Relaxed point defects in CuAlTe2 (I-42d)

Each is one defect in a periodic cell, named by the atoms that it adds and removes. Nearby atoms may have rearranged, and its site needn't be the most stable one. Unless it was free, the lattice is the bulk crystal's, which may come from another functional.

One interstitial H atom (Al2Cu2HTe4), relaxed in r2SCAN with the lattice free:
9
Lattice="-5.9958 0.0003 -0.1577 -2.841 3.0758 5.8048 -11.6775 12.3027 11.4516" pbc="T T T"
Cu -5.882 2.972 2.758
Te -4.248 4.141 4.396
Te -7.151 4.652 7.108
Te -10.182 7.727 7.331
Al -12.048 9.369 8.914
H -13.085 10.209 10.043
Te -16.083 10.702 9.964
Al -14.121 9.37 11.172
Cu -17.447 12.199 11.523
